Relaxed structures: P63/mmc K3Sb(0001) on P63/mmc MoTe2(0001)

1 cell of K3Sb(0001) on 3 of MoTe2(0001), with [2-1-10] along [1-100]; the film is strained by +1.8% and +1.8% in the plane and −0.4% along its normal. The learned potential PET-MAD placed the film on the substrate, for up to three pairs of terminations. DFT then relaxed up to 6 Å on each side of the interface, with the rest of the substrate held and the rest of the film rigid, and the same atoms of each slab alone.

The interface (15 K, 12 Mo, 5 Sb and 24 Te atoms), relaxed in r2SCAN+rVV10:
56
Lattice="0 6.1415 0 -5.3187 -3.0708 0 0 0 67.2" pbc="T T F"
Te -3.551 -2.047 7.304
Te -1.778 1.024 7.304
Te -0.005 4.094 7.304
Mo -1.78 -1.023 9.094
Mo -3.553 2.048 9.094
Mo -0.007 2.048 9.094
Te -3.552 -2.047 10.887
Te -1.779 1.024 10.887
Te -0.006 4.094 10.887
Te -1.773 -1.024 14.365
Te -3.546 2.047 14.365
Te 0 2.047 14.365
Mo -3.546 -2.047 16.16
Mo -1.773 1.024 16.16
Mo 0 4.094 16.16
Te -1.773 -1.024 17.956
Te -3.546 2.047 17.956
Te 0 2.047 17.956
Te -3.546 -2.047 21.485
Te -1.773 1.024 21.485
Te 0 4.094 21.485
Mo -1.773 -1.024 23.28
Mo -3.546 2.047 23.28
Mo 0 2.047 23.28
Te -3.546 -2.047 25.076
Te -1.773 1.024 25.076
Te 0 4.094 25.076
Te -5.312 -1.016 28.565
Te -1.771 -1.021 28.565
Te -3.546 2.057 28.565
Mo -3.543 -2.04 30.37
Mo -5.316 1.03 30.364
Mo -1.77 1.031 30.355
Te -1.779 -1.008 32.153
Te 0 2.041 32.154
Te -3.53 2.057 32.153
K -5.315 1.038 35.062
K -1.768 1.048 36.457
Sb -3.541 -2.022 36.825
K -5.31 1.056 38.586
K -3.544 -2.015 40.351
Sb -5.317 1.056 42.129
K -1.771 1.056 42.129
K -3.544 -2.015 43.907
K -5.317 1.056 45.675
Sb -3.544 -2.015 47.453
K -1.771 1.056 47.453
K -5.317 1.056 49.231
K -3.544 -2.015 50.999
Sb -5.317 1.056 52.777
K -1.771 1.056 52.777
K -3.544 -2.015 54.555
K -0.007 4.121 56.313
K -1.767 1.052 58.09
Sb -3.533 -2.009 58.156
K -5.314 1.056 59.866

The strained slab of P63/mmc K3Sb(0001) alone (15 K and 5 Sb atoms), relaxed in r2SCAN+rVV10:
20
Lattice="0 6.1415 0 -5.3187 -3.0708 0 0 0 38.4" pbc="T T F"
K -0.01 4.12 6.79
Sb -3.538 -2.013 8.49
K -1.774 1.051 8.571
K -5.318 1.057 10.352
K -3.55 -2.015 12.096
K -1.777 1.056 13.874
Sb -0.004 4.126 13.874
K -3.55 -2.015 15.652
K -0.004 4.126 17.42
Sb -3.55 -2.015 19.198
K -1.777 1.056 19.198
K -0.004 4.126 20.976
K -3.55 -2.015 22.744
K -1.777 1.056 24.522
Sb -0.004 4.126 24.522
K -3.55 -2.015 26.3
K -0.013 4.121 28.058
K -1.773 1.053 29.835
Sb -3.539 -2.009 29.901
K -0.002 4.127 31.61
